Relaxed point defects in Li2O (Pnma)

Each is one defect in a periodic cell, named by the atoms that it adds and removes. Nearby atoms may have rearranged, and its site needn't be the most stable one. Unless it was free, the lattice is the bulk crystal's, which may come from another functional.

P in place of one O atom (Li160O79P, atomic moments summing to 0.6 μB), loosely relaxed in r2SCAN:
240
Lattice="0 12.3575 0 -10.1084 6.1787 -5.8127 -5.0542 6.1787 11.6255" pbc="T T T"
Li -10.084 6.951 -4.996
Li -9.999 9.991 -4.894
Li -10.037 13.13 -4.878
Li -10 16.27 -4.894
Li -7.449 6.95 -3.962
Li -7.495 10.039 -3.89
Li -7.494 16.221 -3.89
Li -7.52 13.129 -3.837
O -8.89 8.536 -3.621
O -8.892 17.722 -3.622
O -8.851 11.592 -3.493
O -8.851 14.664 -3.494
Li -10.886 8.515 -3.414
Li -10.801 11.568 -3.367
Li -10.801 14.689 -3.368
Li -10.887 17.743 -3.416
Li -9.542 6.95 -2.761
Li -4.327 3.852 -2.457
Li -9.333 10.02 -2.471
Li -4.327 10.049 -2.457
Li -9.332 16.236 -2.474
O -11.481 19.307 -2.48
O -6.2 6.952 -2.434
Li -4.3 6.95 -2.446
Li -9.384 13.129 -2.44
Li -4.326 13.129 -2.443
O -11.328 10.032 -2.274
O -6.293 10.034 -2.348
O -11.331 13.129 -2.308
O -6.286 13.129 -2.318
O -11.328 16.225 -2.276
O -6.292 16.225 -2.348
Li -7.57 5.491 -2.124
Li -7.567 8.411 -2.126
Li -7.634 11.591 -1.983
Li -7.634 14.667 -1.982
Li -5.035 5.349 -0.91
Li -5.038 8.548 -0.911
Li -10.322 8.797 -0.928
Li -10.181 11.587 -0.935
Li -5.119 11.596 -0.939
Li -10.18 14.671 -0.935
Li -5.119 14.661 -0.939
Li -10.323 17.46 -0.936
O -3.756 3.859 -0.601
P -8.857 6.95 -0.631
O -3.768 6.95 -0.561
O -3.758 10.04 -0.601
O -8.819 13.129 -0.582
O -3.776 13.128 -0.579
Li -1.8 3.869 -0.456
Li -1.809 6.95 -0.454
Li -6.86 10.02 -0.494
Li -1.801 10.032 -0.456
O -8.835 10.076 -0.546
Li -6.873 13.129 -0.461
Li -1.831 13.13 -0.501
O -8.834 16.182 -0.548
Li -6.858 16.237 -0.495
Li -11.708 19.308 -0.488
Li -6.582 6.947 -0.441
Li -12.009 10.077 -0.434
Li -11.92 13.13 -0.442
Li -12.008 16.181 -0.436
Li -3.239 11.565 0.437
Li -3.238 14.693 0.437
O -1.295 2.317 0.528
Li -3.229 5.396 0.479
Li -3.229 8.503 0.478
Li -8.293 11.6 0.467
O -1.296 11.585 0.527
Li -8.293 14.658 0.466
O -6.246 5.355 0.613
O -1.276 5.406 0.594
O -6.249 8.542 0.612
O -1.276 8.496 0.594
Li -8.192 8.668 0.648
O -11.404 11.602 0.597
O -6.349 11.589 0.587
O -11.404 14.659 0.596
O -6.348 14.668 0.586
Li -8.188 17.591 0.644
O -11.458 8.57 0.656
O -11.454 17.692 0.65
Li -4.991 10.073 0.935
Li -10.056 13.13 0.931
Li -5.005 13.128 0.916
Li -4.99 16.184 0.936
Li -4.894 6.95 1.033
Li -10.074 10.085 0.98
Li -10.073 16.177 0.977
Li -10.192 19.321 1.192
Li -7.548 6.95 1.935
Li -2.514 13.129 1.872
Li -2.486 3.882 2.013
Li -2.431 6.95 1.985
Li -12.558 9.995 1.954
Li -2.487 10.018 2.013
Li -12.562 13.131 1.964
Li -7.521 13.13 1.983
Li -12.557 16.265 1.953
Li -12.598 19.312 1.99
Li -7.501 10.156 2.067
Li -7.501 16.104 2.067
O -3.784 5.419 2.349
O -3.785 8.481 2.348
O -8.861 11.595 2.34
O -3.834 11.563 2.293
O -8.86 14.664 2.34
O -3.834 14.694 2.292
O -8.859 8.539 2.413
O -8.856 17.72 2.411
Li -5.759 5.39 2.457
Li -5.76 8.51 2.457
Li -10.823 8.55 2.508
Li -10.833 11.597 2.46
Li -5.759 11.591 2.452
Li -10.832 14.666 2.459
Li -5.76 14.667 2.452
Li -10.82 17.714 2.501
Li -4.352 13.129 3.345
Li -4.336 6.95 3.397
Li -4.327 10.035 3.383
Li -9.383 10.066 3.408
Li -9.4 13.13 3.369
Li -9.383 16.195 3.407
Li -4.327 16.223 3.383
Li -9.35 19.308 3.416
O -6.288 6.951 3.491
O -11.345 10.064 3.505
O -6.277 10.064 3.522
O -11.341 13.132 3.482
O -6.294 13.129 3.494
O -11.344 16.2 3.503
O -6.276 16.194 3.523
O -11.32 19.31 3.464
Li -12.709 11.577 3.82
Li -2.629 11.688 3.825
Li -2.629 14.57 3.824
Li -12.708 14.684 3.819
Li -2.575 5.441 3.852
Li -7.611 8.506 3.854
Li -2.575 8.46 3.851
Li -7.646 11.632 3.89
Li -7.645 14.627 3.889
Li -12.727 17.756 3.856
Li -7.61 17.752 3.854
Li -12.732 20.864 3.86
Li -5.112 5.392 4.895
Li -10.137 8.501 4.889
Li -5.112 8.511 4.895
Li -10.165 11.588 4.891
Li -5.126 11.564 4.871
Li -10.164 14.672 4.89
Li -5.127 14.696 4.871
Li -10.138 17.758 4.888
O -3.764 6.951 5.238
O -3.794 10.031 5.244
O -13.861 13.13 5.173
O -8.804 13.13 5.224
O -3.746 13.13 5.182
O -13.857 16.237 5.192
O -3.795 16.229 5.245
O -13.858 19.309 5.219
O -13.858 22.38 5.192
Li -11.904 10.042 5.339
O -8.814 10.051 5.252
Li -11.907 13.13 5.309
Li -11.904 16.219 5.338
O -8.814 16.209 5.251
Li -11.896 19.309 5.336
O -8.816 19.309 5.257
Li -6.863 6.952 5.354
Li -6.861 10.047 5.366
Li -6.84 13.13 5.373
Li -6.861 16.213 5.367
Li -13.347 11.585 6.207
Li -13.346 14.674 6.207
Li -3.263 5.417 6.298
Li -8.286 8.497 6.285
Li -3.263 8.486 6.297
Li -8.29 11.589 6.287
Li -3.248 11.611 6.259
Li -8.29 14.671 6.286
Li -3.251 14.65 6.259
Li -13.343 17.769 6.268
Li -8.287 17.764 6.284
Li -13.344 20.848 6.269
O -6.344 8.497 6.398
O -11.386 11.593 6.388
O -6.334 11.593 6.401
O -11.386 14.668 6.387
O -6.334 14.667 6.401
O -11.385 17.761 6.392
O -6.344 17.765 6.399
O -11.385 20.857 6.392
Li -5.002 6.952 6.749
Li -10.038 10.027 6.743
Li -4.977 13.13 6.738
Li -10.038 16.235 6.741
Li -4.987 10.053 6.758
Li -10.049 13.13 6.751
Li -4.988 16.208 6.759
Li -10.038 19.309 6.755
Li -7.511 10.044 7.782
Li -7.5 13.13 7.788
Li -7.512 16.214 7.782
Li -7.526 19.308 7.786
O -3.825 5.405 8.13
O -8.867 8.494 8.135
O -3.824 8.499 8.129
O -8.83 11.573 8.135
O -3.83 11.6 8.135
O -8.83 14.685 8.135
O -3.831 14.661 8.136
O -8.867 17.764 8.135
Li -5.773 8.495 8.244
Li -10.758 11.578 8.234
Li -10.757 14.681 8.232
Li -5.774 17.766 8.244
Li -5.771 11.592 8.259
Li -5.771 14.668 8.26
Li -10.823 17.767 8.255
Li -10.823 20.849 8.255
Li -4.339 6.952 9.159
Li -4.335 10.049 9.158
Li -4.354 13.13 9.185
Li -4.336 16.212 9.158
O -6.3 6.952 9.288
O -6.284 10.036 9.3
O -6.299 13.13 9.318
O -6.285 16.224 9.3
Li -7.634 8.517 9.649
Li -7.62 11.569 9.649
Li -7.62 14.689 9.649
Li -7.634 17.742 9.649
Li -5.135 8.517 10.632
Li -5.136 17.742 10.632
Li -5.107 11.579 10.698
Li -5.108 14.68 10.698

C in place of one O atom (CLi64O31, charge +2, atomic moments summing to 1.2 μB), relaxed in r2SCAN:
96
Lattice="5.0542 -6.1787 5.8127 -5.0542 -6.1787 5.8127 5.0542 -6.1787 -5.8127" pbc="T T T"
Li 4.441 -7.01 -3.377
Li 5.8 -8.539 -2.479
O 3.814 -8.418 -2.272
Li 2.423 -10.06 -1.996
Li 7.476 -10.055 -1.966
Li 2.221 -7.133 -1.804
Li 2.222 -3.682 -1.804
Li 4.99 -10.056 -0.939
Li 4.857 -7.273 -0.932
O 1.432 -5.407 -0.686
O 1.283 -11.586 -0.611
O 6.343 -11.585 -0.581
O 1.276 -8.486 -0.63
O 6.332 -8.529 -0.6
O 1.275 -2.33 -0.629
Li 3.237 -11.586 -0.538
Li 8.272 -11.586 -0.487
Li 3.198 -8.569 -0.414
Li 3.355 -5.408 -0.296
Li 1.795 -10.05 0.431
Li 6.835 -10.02 0.437
Li 1.807 -6.932 0.466
Li 1.808 -3.883 0.467
O 3.778 -10.09 0.582
O 3.729 -7.036 0.643
Li 0.014 -11.586 0.8
Li 5.105 -11.586 0.879
Li 0.137 -8.475 0.944
Li 0.067 -5.407 0.916
Li 0.136 -2.34 0.945
Li 5.108 -8.509 0.971
Li 2.906 -11.586 1.705
Li 7.471 -11.586 1.766
Li 2.616 -8.438 1.927
Li 2.521 -5.408 2.035
O 1.266 -13.232 2.227
O 1.267 -9.937 2.226
O 6.305 -13.126 2.338
O 6.305 -10.045 2.338
O 1.2 -6.929 2.299
O 1.2 -3.886 2.3
Li 4.353 -13.14 2.444
Li -0.613 -9.982 2.435
Li 4.353 -10.032 2.444
Li -0.753 -6.958 2.426
Li -0.753 -3.857 2.427
Li 4.296 -6.962 2.474
Li 1.176 -11.585 2.978
Li 5.734 -14.726 3.327
Li 0.746 -8.454 3.334
Li 5.734 -8.446 3.328
O 3.765 -11.587 3.45
Li 5.759 -11.586 3.361
Li 0.665 -5.408 3.352
O 3.819 -14.682 3.512
O -1.241 -8.574 3.541
O 3.819 -8.49 3.513
O -1.264 -5.408 3.471
O 3.8 -5.408 3.491
Li 2.508 -13.258 3.76
Li 2.507 -9.913 3.759
Li -2.631 -6.932 3.817
Li 2.421 -6.938 3.846
O -0.186 -11.586 4.256
Li 4.93 -13.211 4.841
Li 4.928 -9.961 4.841
Li 4.959 -16.196 4.866
Li -0.197 -9.721 4.881
Li 4.959 -6.976 4.866
Li -0.064 -6.938 4.873
C 0.96 -11.586 5.013
O 1.278 -8.465 5.213
Li 3.273 -11.585 5.296
Li 3.239 -14.7 5.379
Li 3.239 -8.471 5.38
Li -1.856 -8.425 5.399
Li 1.78 -6.973 6.249
Li -3.259 -6.944 6.243
Li 1.808 -13.223 6.305
Li 1.808 -9.95 6.306
O 3.742 -13.116 6.362
O 3.742 -10.055 6.363
O -1.275 -6.903 6.394
O 3.743 -16.255 6.46
O -1.325 -9.958 6.456
O 3.743 -6.916 6.461
Li 0.053 -8.483 6.784
Li 0.061 -11.587 6.979
Li -2.438 -8.556 7.741
Li 2.614 -14.783 7.817
Li 2.596 -11.586 7.772
Li 2.615 -8.387 7.816
O 1.214 -13.115 8.11
O 1.214 -10.057 8.11
Li -0.758 -10.033 8.287
Li 0.702 -11.586 9.206

C in place of one O atom (CLi64O31, charge +4), loosely relaxed in r2SCAN:
96
Lattice="5.0542 -6.1787 5.8127 -5.0542 -6.1787 5.8127 5.0542 -6.1787 -5.8127" pbc="T T T"
Li 4.325 -6.934 -3.328
Li 5.813 -8.492 -2.437
O 3.79 -8.467 -2.288
O 3.939 -5.407 -2.213
Li 7.429 -10.2 -2.025
Li 2.376 -9.989 -1.904
Li 2.407 -6.899 -1.914
Li 2.41 -3.907 -1.907
Li 4.716 -7.164 -1.069
Li 4.941 -9.983 -0.949
O 1.253 -11.583 -0.57
O 6.352 -11.588 -0.65
O 1.275 -8.55 -0.564
O 6.252 -8.441 -0.579
O 1.275 -5.39 -0.609
O 1.292 -2.259 -0.568
Li 3.24 -11.582 -0.527
Li 8.313 -11.58 -0.44
Li 3.172 -8.535 -0.435
Li 3.273 -5.402 -0.422
Li 1.79 -6.982 0.423
Li 1.822 -3.819 0.435
Li 1.849 -10.101 0.454
Li 6.783 -10.062 0.457
O 3.764 -10.048 0.57
O 3.751 -6.951 0.613
Li 5.058 -11.586 0.848
Li 0.081 -11.604 0.924
Li 5.008 -8.518 0.898
Li 0.291 -8.731 1.11
Li 0.303 -2.089 1.106
Li 0.397 -5.384 1.188
Li 2.686 -11.586 1.844
Li 2.633 -5.437 1.897
Li 7.64 -14.451 2.02
Li 7.664 -11.579 1.979
Li 2.63 -8.505 1.968
O 1.12 -6.937 2.237
O 1.115 -3.858 2.232
O 1.247 -13.142 2.303
O 6.315 -13.121 2.336
O 1.249 -10.019 2.309
O 6.316 -10.046 2.341
Li 4.394 -13.115 2.389
Li 4.394 -10.051 2.389
Li -0.723 -10.063 2.484
Li -0.788 -6.97 2.546
Li 4.307 -7.005 2.52
Li -0.798 -3.836 2.546
Li 0.744 -11.583 3.19
Li 5.805 -11.584 3.248
Li 5.822 -14.71 3.278
O 3.806 -11.583 3.338
Li 5.829 -8.453 3.273
Li 0.761 -8.493 3.374
Li 0.616 -5.399 3.389
O 3.75 -5.406 3.444
O 3.839 -14.636 3.54
O -1.256 -8.522 3.516
O 3.853 -8.537 3.545
O -1.289 -5.405 3.456
Li 2.604 -13.104 3.737
Li 2.609 -10.053 3.729
Li 2.36 -6.783 3.818
Li -2.673 -6.995 3.901
Li -0.326 -9.825 4.737
Li 4.963 -13.615 4.768
Li 5.019 -9.6 4.752
Li 4.973 -16.161 4.933
Li 4.556 -11.599 4.928
Li -0.096 -6.993 4.87
Li 4.976 -7.023 4.926
O 1.22 -8.548 5.229
Li 3.063 -14.752 5.286
Li 3.092 -8.426 5.29
Li -1.864 -8.45 5.373
C 2.792 -11.595 5.957
O 3.506 -12.708 6.066
O 3.523 -10.502 6.101
Li -3.198 -6.889 6.256
Li 1.747 -6.931 6.273
Li 1.573 -13.217 6.368
O -1.278 -10.038 6.414
Li 1.572 -9.964 6.363
O -1.286 -6.94 6.382
O 3.726 -16.121 6.452
O 3.736 -7.044 6.451
Li -0.027 -8.467 6.711
Li -0.114 -11.594 7.028
Li 2.603 -14.914 7.825
Li -2.426 -8.457 7.785
Li 2.321 -11.576 8.089
O 1.202 -13.095 8.164
O 1.208 -10.058 8.165
Li -0.749 -9.986 8.316
Li 0.592 -11.581 9.301

C in place of one O atom (CLi64O31, charge +1, atomic moments summing to 0.6 μB), loosely relaxed in r2SCAN:
96
Lattice="5.0542 -6.1787 5.8127 -5.0542 -6.1787 5.8127 5.0542 -6.1787 -5.8127" pbc="T T T"
Li 4.435 -6.952 -3.302
Li 5.799 -8.514 -2.462
O 3.817 -8.437 -2.27
Li 2.438 -10.057 -2.009
Li 7.478 -10.049 -1.959
Li 2.248 -7.129 -1.793
Li 2.248 -3.684 -1.793
Li 5 -10.035 -0.939
Li 4.872 -7.181 -0.899
O 1.417 -5.407 -0.661
O 1.293 -11.586 -0.622
O 6.346 -11.585 -0.571
O 1.28 -8.49 -0.627
O 6.321 -8.534 -0.581
O 1.278 -2.325 -0.626
Li 3.253 -11.586 -0.539
Li 8.276 -11.585 -0.476
Li 3.216 -8.56 -0.411
Li 3.365 -5.408 -0.317
Li 1.817 -10.053 0.415
Li 6.837 -10.019 0.449
Li 1.786 -6.937 0.48
Li 1.786 -3.878 0.48
O 3.789 -10.092 0.581
O 3.701 -7.043 0.665
Li 0.043 -11.586 0.814
Li 5.101 -11.586 0.889
Li 0.016 -5.407 0.878
Li 0.134 -8.546 0.958
Li 5.111 -8.489 0.97
Li 0.133 -2.269 0.959
Li 2.878 -11.587 1.747
Li 7.509 -11.586 1.771
Li 2.616 -8.445 1.942
Li 2.53 -5.408 2.024
O 1.267 -13.231 2.191
O 1.268 -9.94 2.191
O 6.338 -13.126 2.345
O 6.337 -10.043 2.345
O 1.206 -6.936 2.325
O 1.206 -3.879 2.326
Li 4.378 -13.139 2.444
Li 4.378 -10.033 2.444
Li -0.735 -6.962 2.423
Li -0.736 -3.853 2.424
Li -0.619 -10.04 2.51
Li 4.303 -6.954 2.475
Li 1.066 -11.585 3.005
Li 5.746 -14.715 3.337
Li 5.746 -8.456 3.338
O 3.882 -11.586 3.427
Li 5.801 -11.585 3.361
Li 0.745 -8.479 3.351
Li 0.669 -5.408 3.356
O 3.817 -14.671 3.516
O -1.238 -8.555 3.543
O 3.816 -8.501 3.517
O -1.262 -5.408 3.461
O 3.799 -5.408 3.508
Li 2.468 -13.147 3.737
Li 2.468 -10.026 3.737
Li -2.617 -6.935 3.805
Li 2.424 -6.944 3.854
O -0.335 -11.586 4.125
Li 4.916 -13.188 4.833
Li 4.914 -9.982 4.833
Li 4.956 -16.194 4.861
Li -0.183 -9.812 4.913
Li -0.055 -6.958 4.874
Li 4.956 -6.978 4.861
C 0.989 -11.586 4.951
Li 3.206 -11.586 5.242
O 1.265 -8.459 5.232
Li 3.22 -14.669 5.369
Li 3.219 -8.502 5.37
Li -1.839 -8.434 5.403
Li -3.237 -6.941 6.228
Li 1.773 -13.176 6.285
Li 1.772 -9.996 6.284
Li 1.783 -6.973 6.261
O 3.731 -13.103 6.364
O 3.731 -10.068 6.365
O -1.264 -6.901 6.393
O 3.747 -16.253 6.463
O -1.353 -9.952 6.478
O 3.747 -6.918 6.463
Li 0.056 -8.503 6.783
Li 0.062 -11.587 6.89
Li 2.599 -11.586 7.744
Li 2.63 -14.774 7.804
Li -2.439 -8.549 7.756
Li 2.631 -8.397 7.803
O 1.212 -13.133 8.125
O 1.211 -10.039 8.125
Li -0.751 -10.04 8.289
Li 0.709 -11.586 9.186

C in place of one O atom (CLi64O31, charge +3, atomic moments summing to 0.6 μB), loosely relaxed in r2SCAN:
96
Lattice="5.0542 -6.1787 5.8127 -5.0542 -6.1787 5.8127 5.0542 -6.1787 -5.8127" pbc="T T T"
Li 4.321 -6.932 -3.326
Li 5.819 -8.491 -2.434
O 3.797 -8.474 -2.294
O 3.932 -5.408 -2.213
Li 7.431 -10.187 -2.003
Li 2.399 -10.022 -1.938
Li 2.397 -6.897 -1.907
Li 2.395 -3.913 -1.902
Li 4.738 -7.162 -1.057
Li 4.936 -9.978 -0.965
O 1.256 -11.582 -0.567
O 6.345 -11.586 -0.646
O 1.271 -8.542 -0.557
O 6.257 -8.446 -0.571
O 1.255 -5.397 -0.62
O 1.281 -2.269 -0.56
Li 3.244 -11.584 -0.528
Li 8.313 -11.582 -0.433
Li 3.169 -8.531 -0.438
Li 3.263 -5.404 -0.42
Li 1.847 -10.094 0.446
Li 1.788 -6.978 0.44
Li 1.806 -3.829 0.449
Li 6.787 -10.056 0.452
O 3.762 -10.039 0.56
O 3.753 -6.946 0.603
Li 0.088 -11.595 0.933
Li 5.046 -11.585 0.869
Li 5.027 -8.494 0.903
Li 0.279 -8.723 1.107
Li 0.3 -5.393 1.131
Li 0.286 -2.092 1.105
Li 2.683 -11.585 1.841
Li 2.613 -5.428 1.914
Li 7.636 -14.469 2.021
Li 7.659 -11.581 1.977
Li 2.622 -8.542 2
O 1.129 -6.942 2.248
O 1.125 -3.863 2.245
O 1.247 -13.135 2.309
O 6.33 -13.124 2.333
O 1.249 -10.031 2.314
O 6.331 -10.045 2.334
Li 4.405 -13.132 2.381
Li 4.405 -10.037 2.382
Li -0.728 -10.063 2.488
Li -0.81 -6.958 2.467
Li 4.303 -6.996 2.51
Li -0.815 -3.85 2.47
Li 0.751 -11.585 3.224
Li 5.814 -14.702 3.303
O 3.872 -11.586 3.254
Li 5.795 -11.585 3.255
Li 5.819 -8.466 3.299
Li 0.764 -8.495 3.378
O -1.304 -5.406 3.447
Li 0.608 -5.403 3.375
O 3.842 -14.636 3.543
O -1.253 -8.516 3.513
O 3.849 -8.535 3.544
O 3.751 -5.407 3.462
Li 2.638 -13.025 3.815
Li 2.639 -10.139 3.81
Li 2.369 -6.803 3.83
Li -2.65 -6.971 3.867
Li 4.956 -13.568 4.811
Li -0.309 -9.828 4.752
Li 4.98 -9.617 4.809
Li -0.11 -7.003 4.85
Li 4.967 -16.157 4.919
Li 4.46 -11.587 4.924
Li 4.967 -7.019 4.913
O 1.212 -8.54 5.24
Li 3.087 -14.706 5.31
Li 3.099 -8.47 5.313
Li -1.876 -8.457 5.371
C 2.726 -11.585 5.899
O 3.554 -12.759 6.104
O 3.558 -10.418 6.114
Li -3.204 -6.896 6.251
Li 1.743 -6.937 6.267
Li 1.643 -13.204 6.379
O -1.289 -10.043 6.408
Li 1.639 -9.968 6.374
O 3.738 -7.034 6.448
O -1.29 -6.949 6.372
O 3.732 -16.135 6.45
Li -0.021 -8.493 6.714
Li -0.066 -11.588 6.984
Li 2.594 -14.894 7.827
Li -2.432 -8.431 7.812
Li 2.342 -11.582 7.969
O 1.189 -13.114 8.174
O 1.193 -10.048 8.174
Li -0.754 -9.995 8.315
Li 0.615 -11.583 9.284

C in place of one O atom (CLi160O79, charge -2), relaxed in r2SCAN:
240
Lattice="0 12.3575 0 -10.1084 6.1787 -5.8127 -5.0542 6.1787 11.6255" pbc="T T T"
Li -10.024 6.951 -4.873
Li -10.014 9.971 -4.871
Li -10.055 13.13 -4.879
Li -10.014 16.288 -4.87
Li -7.586 6.95 -3.875
Li -7.568 9.997 -3.799
Li -7.552 13.13 -3.808
Li -7.568 16.262 -3.799
O -8.927 8.522 -3.642
O -8.927 17.737 -3.643
O -8.872 11.581 -3.487
O -8.872 14.678 -3.487
Li -10.885 8.492 -3.4
Li -10.817 11.566 -3.372
Li -10.817 14.692 -3.372
Li -10.885 17.767 -3.399
Li -4.351 3.86 -2.462
Li -4.333 6.951 -2.468
Li -4.351 10.042 -2.463
Li -9.624 6.951 -2.448
O -6.223 6.951 -2.422
Li -9.417 9.981 -2.415
Li -9.405 13.129 -2.436
Li -4.354 13.13 -2.449
Li -9.417 16.278 -2.415
O -11.379 10.041 -2.336
O -6.294 10.057 -2.332
O -11.344 13.129 -2.32
O -6.307 13.13 -2.325
O -11.378 16.217 -2.337
O -6.295 16.203 -2.332
Li -7.782 5.659 -2.001
Li -7.782 8.242 -2.002
Li -7.698 11.552 -1.935
Li -7.698 14.706 -1.935
Li -5.145 5.4 -0.958
Li -5.145 8.501 -0.958
Li -5.164 11.565 -0.972
Li -5.164 14.693 -0.972
Li -10.155 11.606 -0.897
Li -10.155 14.653 -0.897
Li -10.065 8.618 -0.742
Li -10.064 17.641 -0.741
O -3.763 3.867 -0.62
C -8.849 6.951 -0.641
O -3.767 6.95 -0.598
O -3.763 10.033 -0.62
O -8.833 13.129 -0.575
O -3.778 13.129 -0.601
Li -1.807 3.875 -0.47
Li -1.817 6.951 -0.465
Li -11.931 10.035 -0.471
Li -6.918 9.995 -0.501
Li -1.806 10.027 -0.47
O -8.856 10.189 -0.537
Li -11.936 13.129 -0.466
Li -6.882 13.129 -0.481
Li -1.815 13.13 -0.489
O -8.856 16.07 -0.536
Li -11.931 16.224 -0.472
Li -6.918 16.263 -0.5
Li -11.588 19.308 -0.539
Li -6.842 6.95 -0.431
Li -3.264 11.564 0.416
Li -3.264 14.694 0.416
O -1.319 2.327 0.522
Li -3.271 5.408 0.458
Li -8.25 8.52 0.469
Li -3.271 8.493 0.458
Li -8.282 11.62 0.487
O -1.319 11.576 0.522
Li -8.282 14.64 0.487
Li -8.25 17.74 0.47
O -6.253 5.35 0.622
O -1.291 5.412 0.578
O -1.291 8.491 0.578
O -6.254 8.551 0.622
O -11.417 11.61 0.601
O -6.349 11.596 0.568
O -11.417 14.649 0.601
O -6.349 14.662 0.568
O -11.464 8.573 0.67
O -11.464 17.685 0.67
Li -4.996 6.951 0.933
Li -5.018 10.067 0.898
Li -10.068 13.13 0.939
Li -5.022 13.129 0.893
Li -5.018 16.191 0.898
Li -10.035 10.11 0.985
Li -10.035 16.149 0.986
Li -9.978 19.31 0.998
Li -2.545 13.129 1.845
Li -7.589 6.952 1.88
Li -12.533 9.971 1.917
Li -12.562 13.13 1.935
Li -12.533 16.29 1.916
Li -12.512 19.309 1.909
Li -2.487 3.873 1.965
Li -2.461 6.95 1.983
Li -7.517 10.024 1.983
Li -2.486 10.029 1.964
Li -7.528 13.13 1.988
Li -7.518 16.236 1.983
O -3.789 5.417 2.34
O -3.789 8.484 2.34
O -8.876 11.596 2.343
O -3.86 11.564 2.268
O -8.876 14.664 2.343
O -3.86 14.694 2.267
Li -5.75 5.408 2.446
O -8.854 8.538 2.407
Li -5.75 8.494 2.447
Li -5.782 11.581 2.428
Li -5.781 14.677 2.428
O -8.854 17.722 2.407
Li -10.79 8.507 2.46
Li -10.84 11.592 2.46
Li -10.84 14.669 2.461
Li -10.789 17.754 2.459
Li -4.343 13.13 3.331
O -1.442 13.13 3.293
Li -4.325 6.951 3.381
Li -4.333 10.043 3.36
Li -9.382 10.054 3.4
Li -9.397 13.13 3.379
Li -9.382 16.206 3.4
Li -4.333 16.215 3.36
Li -9.357 19.309 3.389
O -6.286 6.951 3.499
O -11.349 10.046 3.494
O -6.292 10.051 3.508
O -11.355 13.13 3.48
O -6.313 13.13 3.484
O -11.349 16.214 3.494
O -6.292 16.208 3.508
O -11.337 19.309 3.494
Li -2.57 5.392 3.831
Li -7.606 8.489 3.832
Li -2.57 8.509 3.831
Li -12.709 11.571 3.807
Li -7.636 11.587 3.844
Li -2.6 11.66 3.79
Li -2.601 14.598 3.79
Li -12.71 14.689 3.807
Li -7.636 14.673 3.844
Li -12.703 17.768 3.815
Li -7.605 17.771 3.832
Li -12.703 20.85 3.815
Li -5.115 5.399 4.882
Li -10.161 8.489 4.866
Li -5.115 8.505 4.882
Li -10.174 11.584 4.887
Li -5.123 11.585 4.868
Li -10.173 14.676 4.887
Li -5.123 14.676 4.868
Li -10.161 17.772 4.866
O -3.776 6.951 5.242
O -3.787 10.036 5.226
O -13.873 13.13 5.178
O -8.832 13.131 5.236
O -3.795 13.13 5.187
O -13.876 16.23 5.189
O -3.787 16.224 5.227
O -13.883 19.308 5.226
O -8.818 19.309 5.25
O -13.876 22.387 5.19
Li -11.92 10.031 5.341
O -8.825 10.053 5.251
Li -11.917 13.13 5.325
Li -11.919 16.23 5.341
O -8.825 16.208 5.251
Li -11.927 19.309 5.345
Li -6.867 6.952 5.355
Li -6.869 10.045 5.36
Li -6.865 13.131 5.354
Li -6.869 16.217 5.36
Li -13.342 11.58 6.207
Li -3.236 11.622 6.228
Li -3.236 14.638 6.228
Li -13.342 14.68 6.207
Li -3.252 5.398 6.279
Li -8.306 8.5 6.275
Li -3.252 8.504 6.278
Li -8.309 11.592 6.277
Li -8.309 14.669 6.277
Li -13.35 17.757 6.278
Li -8.306 17.761 6.275
Li -13.35 20.861 6.279
O -6.351 8.499 6.394
O -11.398 11.58 6.373
O -6.353 11.592 6.395
O -11.398 14.681 6.373
O -6.353 14.67 6.395
O -11.393 17.771 6.379
O -6.351 17.763 6.394
O -11.393 20.847 6.379
Li -4.997 6.952 6.746
Li -10.065 10.038 6.743
Li -4.976 13.13 6.745
Li -10.065 16.224 6.743
Li -10.059 19.309 6.744
Li -4.981 10.064 6.751
Li -10.085 13.13 6.775
Li -4.981 16.196 6.751
Li -7.532 10.048 7.779
Li -7.521 13.13 7.779
Li -7.532 16.212 7.779
Li -7.542 19.309 7.787
O -3.833 5.404 8.119
O -8.879 8.492 8.13
O -3.833 8.498 8.119
O -8.861 11.575 8.125
O -3.842 11.594 8.117
O -8.86 14.685 8.125
O -3.842 14.666 8.117
O -8.879 17.767 8.13
Li -5.785 8.501 8.243
Li -10.861 17.766 8.248
Li -5.784 17.76 8.243
Li -10.861 20.852 8.248
Li -10.847 11.575 8.255
Li -5.787 11.592 8.257
Li -10.847 14.685 8.255
Li -5.787 14.669 8.257
Li -4.34 6.951 9.154
Li -4.339 10.049 9.152
Li -4.339 13.13 9.163
Li -4.339 16.212 9.152
O -6.3 6.952 9.281
O -6.3 10.041 9.288
O -6.307 13.131 9.302
O -6.3 16.221 9.288
Li -7.656 8.51 9.657
Li -7.665 11.58 9.658
Li -7.664 14.68 9.658
Li -7.656 17.75 9.657
Li -5.131 8.496 10.662
Li -5.107 11.58 10.698
Li -5.107 14.679 10.698
Li -5.131 17.763 10.663
